Relaxed crystal structures

VP2O7 (I212121), relaxed in r2SCAN+U:
{"group": "I2_12_12_1", "cell": {"a": 11.015, "b": 10.994, "c": 4.251}, "sites": [["V", "4c", 0, 0.25, 0.225], ["P", "4a", 0.8396, 0, 0.25], ["P", "4b", 0.25, 0.089, 0], ["O", "4c", 0, 0.25, 0.5975], ["O", "4b", 0.25, 0.5597, 0], ["O", "4a", 0.3114, 0, 0.25], ["O", "8d", 0.0923, 0.3985, 0.1005], ["O", "8d", 0.1505, 0.1569, 0.154]]}

VP2O7 (P-1), relaxed in r2SCAN+U:
{"group": "P-1", "cell": {"a": 5.11, "b": 6.616, "c": 7.931, "alpha": 69.68, "beta": 87.48, "gamma": 88.09}, "sites": [["V", "2i", 0.2372, 0.2013, 0.2296], ["P", "2i", 0.2409, 0.1068, 0.6709], ["P", "2i", 0.285, 0.4678, 0.8023], ["O", "2i", 0.0375, 0.9484, 0.2569], ["O", "2i", 0.0883, 0.6499, 0.7407], ["O", "2i", 0.2031, 0.2966, 0.983], ["O", "2i", 0.2737, 0.1187, 0.4755], ["O", "2i", 0.2844, 0.3483, 0.6588], ["O", "2i", 0.4376, 0.4613, 0.198], ["O", "2i", 0.4467, 0.9627, 0.7867]]}

V2(PO4)3 (R-3), relaxed in r2SCAN+U:
{"group": "R-3", "cell": {"a": 8.389, "c": 21.237}, "sites": [["V", "6c", 0, 0, 0.141], ["V", "6c", 0, 0, 0.6387], ["P", "18f", 0.2803, -0.0027, 0.2493], ["O", "18f", 0.1555, 0.9463, 0.1922], ["O", "18f", 0.2083, 0.1534, 0.0902], ["O", "18f", 0.0033, 0.8204, 0.6906], ["O", "18f", 0.8235, 0.8193, 0.5901]]}

VP2O7 (P21/c), relaxed in r2SCAN+U:
{"group": "P2_1/c", "cell": {"a": 7.695, "b": 9.925, "c": 8.025, "beta": 106.92}, "sites": [["V", "4e", 0.2462, 0.5969, 0.7527], ["P", "4e", 0.4162, 0.6207, 0.1874], ["P", "4e", 0.1003, 0.6114, 0.3172], ["O", "4e", 0.2702, 0.5505, 0.2659], ["O", "4e", 0.0826, 0.7593, 0.2688], ["O", "4e", 0.1473, 0.5925, 0.5144], ["O", "4e", 0.936, 0.5322, 0.2226], ["O", "4e", 0.3467, 0.5962, -0.0093], ["O", "4e", 0.5941, 0.5521, 0.2671], ["O", "4e", 0.4233, 0.77, 0.2284]]}

VP2O7 (P-1), relaxed in r2SCAN+U:
{"group": "P-1", "cell": {"a": 6.227, "b": 6.235, "c": 7.781, "alpha": 96.63, "beta": 103.12, "gamma": 105.82}, "sites": [["V", "2i", 0.1248, 0.3122, 0.2713], ["P", "2i", 0.0132, 0.7589, 0.1744], ["P", "2i", 0.3198, 0.5489, 0.6971], ["O", "2i", 0.0062, 0.7611, 0.9772], ["O", "2i", 0.0691, 0.9936, 0.2795], ["O", "2i", 0.1739, 0.6328, 0.2581], ["O", "2i", 0.1741, 0.7089, 0.6879], ["O", "2i", 0.2463, 0.3815, 0.8291], ["O", "2i", 0.2661, 0.394, 0.514], ["O", "2i", 0.4267, 0.3292, 0.2275]]}

VSiO(PO4)2 (P-1), relaxed in r2SCAN:
{"group": "P-1", "cell": {"a": 8.641, "b": 8.972, "c": 4.851, "alpha": 80.25, "beta": 84.33, "gamma": 100.8}, "sites": [["V", "2i", 0.2368, 0.8648, 0.9946], ["Si", "2i", 0.2922, 0.3256, 0.6099], ["P", "2i", 0.3448, 0.6677, 0.5677], ["P", "2i", 0.1208, 0.1649, 0.1834], ["O", "2i", 0.356, 0.0013, 0.7872], ["O", "2i", 0.124, 0.9979, 0.2068], ["O", "2i", 0.0345, 0.7891, 0.8651], ["O", "2i", 0.2963, 0.7846, 0.3559], ["O", "2i", 0.3096, 0.6832, 0.8691], ["O", "2i", 0.1693, 0.2196, 0.459], ["O", "2i", 0.2564, 0.2687, 0.9492], ["O", "2i", 0.5267, 0.6701, 0.504], ["O", "2i", 0.2631, 0.5008, 0.5329]]}

VSiO(PO4)2 (P-1), relaxed in r2SCAN+U:
{"group": "P-1", "cell": {"a": 8.63, "b": 8.979, "c": 4.848, "alpha": 80.33, "beta": 84.5, "gamma": 100.73}, "sites": [["V", "2i", 0.2379, 0.8659, 0.9958], ["Si", "2i", 0.2916, 0.3263, 0.6116], ["P", "2i", 0.3458, 0.6683, 0.5693], ["P", "2i", 0.1204, 0.166, 0.1837], ["O", "2i", 0.3566, 0.0026, 0.7884], ["O", "2i", 0.1244, 0.9993, 0.2078], ["O", "2i", 0.0349, 0.7883, 0.8677], ["O", "2i", 0.2958, 0.785, 0.359], ["O", "2i", 0.3126, 0.6846, 0.8707], ["O", "2i", 0.1679, 0.2212, 0.4601], ["O", "2i", 0.2564, 0.2696, 0.9508], ["O", "2i", 0.5274, 0.6703, 0.5026], ["O", "2i", 0.2632, 0.5017, 0.5354]]}

VP2O7 (P212121), relaxed in r2SCAN:
{"group": "P2_12_12_1", "cell": {"a": 8.102, "b": 8.093, "c": 7.951}, "sites": [["V", "4a", 0.0057, 0.0094, 0.9917], ["P", "4a", 0.3855, 0.3807, 0.3936], ["P", "4a", 0.6079, 0.6055, 0.6163], ["O", "4a", 0.5209, 0.4668, 0.5077], ["O", "4a", 0.4202, 0.1988, 0.4025], ["O", "4a", 0.4173, 0.4398, 0.2138], ["O", "4a", 0.2164, 0.4287, 0.4504], ["O", "4a", 0.5332, 0.7712, 0.583], ["O", "4a", 0.5815, 0.5541, 0.799], ["O", "4a", 0.7875, 0.6015, 0.5709]]}
